Relaxed surfaces of ONZr2Mo2Hf4 (I4/mmm)

Miller indices refer to the conventional cell with roughly a = 4.7 Å, c = 15.1 Å. A slab's termination, or an adsorbate's site, needn't be the most stable one. Unless it was free, the lattice is the bulk crystal's, which may come from another functional.

A (103) slab (12 Hf, 6 Mo, 3 N, 3 O and 6 Zr atoms), relaxed in r2SCAN with the first 13 atoms held:
30
Lattice="4.708 0 0 -2.354 10.3453 0 0 0 25.1254" pbc="T T F"
Hf 2.354 5.55 10.745
N 0 2.311 10.94
Zr 2.354 2.311 10.94
Hf 0 9.417 11.136
Mo 0 6.68 11.801
Hf 0 3.925 12.448
Zr 0 0.704 12.661
O 2.354 0.704 12.661
Hf 2.354 7.828 12.873
Mo 2.354 5.073 13.521
Hf 2.354 2.336 14.185
Zr 0 9.442 14.381
N 2.354 9.442 14.381
Zr 2.354 5.316 7.674
N 0 5.498 7.743
Hf 2.354 2.146 7.787
Mo 0 10.189 8.599
Hf 0 7.172 8.995
Zr 0 3.859 9.191
O 2.354 3.899 9.277
Hf 0 0.742 9.431
Mo 2.354 8.27 9.983
Hf 0 6.169 14.667
Mo 0 3.372 15.248
Hf 0 0.632 15.942
Zr 2.354 7.927 15.928
O 0 7.879 16.083
Hf 2.354 4.481 16.24
Mo 2.354 1.64 16.754
Hf 0 9.542 17.454

A (211) slab (20 Hf, 10 Mo, 5 N, 5 O and 10 Zr atoms), relaxed in r2SCAN with the first 20 atoms held:
50
Lattice="8.2605 0 0 -4.0249 9.7276 0 0 0 25.1188" pbc="T T F"
Zr 6.248 3.725 10.628
N 4.236 8.588 10.628
Hf -2.004 9.425 10.933
Mo 1.447 5.156 11.149
Hf 4.875 0.878 11.363
O 6.919 1.723 11.671
Zr 4.906 6.587 11.671
Hf 0.702 2.569 11.979
Mo 0.105 8.019 12.192
Hf 3.556 3.75 12.409
N 5.577 4.586 12.713
Zr 3.565 9.45 12.713
Hf -0.662 5.423 13.018
Mo 2.789 1.154 13.235
Hf 2.192 6.603 13.448
Zr 6.248 2.585 13.756
O 4.236 7.449 13.756
Hf -1.981 8.295 14.064
Mo 1.447 4.017 14.277
Hf 0.873 9.475 14.494
Hf 2.11 0.819 7.842
Zr -1.941 4.72 7.818
O -3.69 9.629 7.889
Mo 1.468 6.45 8.223
Hf 4.916 2.018 8.381
N 6.947 2.806 8.487
Zr 4.753 7.741 8.702
Hf 0.642 3.783 8.892
Mo 0.093 9.115 8.979
Hf 3.513 4.855 9.244
Zr 7.577 0.925 9.559
O 5.509 5.769 9.636
Hf -0.654 6.56 9.896
Mo 2.701 2.252 10.041
Hf 2.194 7.757 10.38
N 6.923 0.596 14.708
Zr 4.932 5.401 14.786
Hf 0.695 1.415 14.983
Mo 0.113 6.883 15.441
Hf 3.535 2.612 15.572
Zr 3.499 8.345 15.731
O 5.596 3.443 15.836
Hf -0.598 4.261 16.112
Mo -1.382 9.723 16.413
Zr 6.425 1.484 16.624
Hf 2.296 5.477 16.615
N 4.18 6.445 16.7
Hf -2.162 7.146 17.102
Mo 1.29 2.68 17.172
Hf 0.693 8.534 17.452

A (001) slab (8 Hf, 4 Mo, 2 N, 2 O and 4 Zr atoms), relaxed in r2SCAN with the first 8 atoms held:
20
Lattice="4.708 0 0 0 4.708 0 0 0 27.9116" pbc="T T F"
O 0 0 12.852
Zr 2.354 0 12.852
Zr 0 2.354 12.852
N 2.354 2.354 12.852
Hf 0 0 15.085
Hf 2.354 2.354 15.06
Mo 2.354 0 16.632
Mo 0 2.354 16.632
Hf 0 0 7.554
Hf 2.354 2.354 7.557
Mo 2.354 0 9.039
Mo 0 2.354 9.039
Hf 0 0 10.628
Hf 2.354 2.354 10.65
Hf 0 0 18.197
Hf 2.354 2.354 18.173
Zr 2.354 0 20.255
Zr 0 2.354 20.255
N 0 0 20.51
O 2.354 2.354 20.49

A (112) slab (32 Hf, 16 Mo, 8 N, 8 O and 16 Zr atoms), relaxed in r2SCAN:
80
Lattice="8.2605 0 0 0 13.3162 0 0 0 27.1869" pbc="T T F"
Zr 0.555 4.923 7.867
Zr 0.555 11.581 7.867
Hf 6.242 3.401 8.163
Hf 6.196 6.558 8.207
Hf 6.242 10.059 8.163
Hf 6.196 13.217 8.207
Mo 4.119 4.98 9.001
Mo 4.119 11.638 9.001
N 8.226 3.325 9.094
O 8.245 6.655 9.064
N 8.226 9.983 9.094
O 8.245 13.313 9.064
Mo 4.476 1.677 9.151
Mo 4.476 8.335 9.151
Hf 2.06 3.335 9.883
Hf 2.094 6.655 9.877
Hf 2.06 9.993 9.883
Hf 2.094 13.313 9.877
Zr 7.553 1.649 10.468
Zr 7.553 8.307 10.468
Zr 7.537 5.02 10.632
Zr 7.537 11.678 10.632
Hf 4.895 3.348 11.207
Hf 4.917 6.651 11.219
Hf 4.895 10.006 11.207
Hf 4.917 13.309 11.219
Mo 2.719 1.677 11.994
Mo 2.763 5.007 12.028
Mo 2.719 8.335 11.994
Mo 2.763 11.665 12.028
N 6.934 0.072 12.099
O 6.939 3.276 12.08
N 6.934 6.73 12.099
O 6.939 9.934 12.08
Hf 0.687 0.015 12.961
Hf 0.711 3.345 12.967
Hf 0.687 6.673 12.961
Hf 0.711 10.003 12.967
Zr 6.266 5.001 13.533
Zr 6.266 11.659 13.533
Zr 6.23 1.672 13.654
Zr 6.23 8.33 13.654
Hf 3.525 0.016 14.22
Hf 3.548 3.344 14.226
Hf 3.525 6.674 14.22
Hf 3.548 10.002 14.226
N 5.562 3.401 15.088
O 5.558 6.605 15.107
N 5.562 10.059 15.088
O 5.558 13.263 15.107
Mo 1.473 1.678 15.159
Mo 1.516 5.006 15.193
Mo 1.473 8.336 15.159
Mo 1.516 11.664 15.193
Hf 7.601 0.019 15.98
Hf 7.579 3.322 15.968
Hf 7.601 6.677 15.98
Hf 7.579 9.98 15.968
Zr 4.96 1.691 16.555
Zr 4.96 8.349 16.555
Zr 4.944 4.978 16.718
Zr 4.944 11.636 16.718
Hf 2.176 0.006 17.304
Hf 2.142 3.326 17.31
Hf 2.176 6.664 17.304
Hf 2.142 9.984 17.31
Mo 8.02 5.006 18.036
Mo 8.02 11.664 18.036
O 4.252 3.325 18.123
N 4.27 6.654 18.093
O 4.252 9.984 18.123
N 4.27 13.312 18.093
Mo 0.116 1.651 18.186
Mo 0.116 8.309 18.186
Hf 6.254 0.072 19.024
Hf 6.3 3.229 18.98
Hf 6.254 6.73 19.024
Hf 6.3 9.887 18.98
Zr 3.681 1.594 19.32
Zr 3.681 8.252 19.32
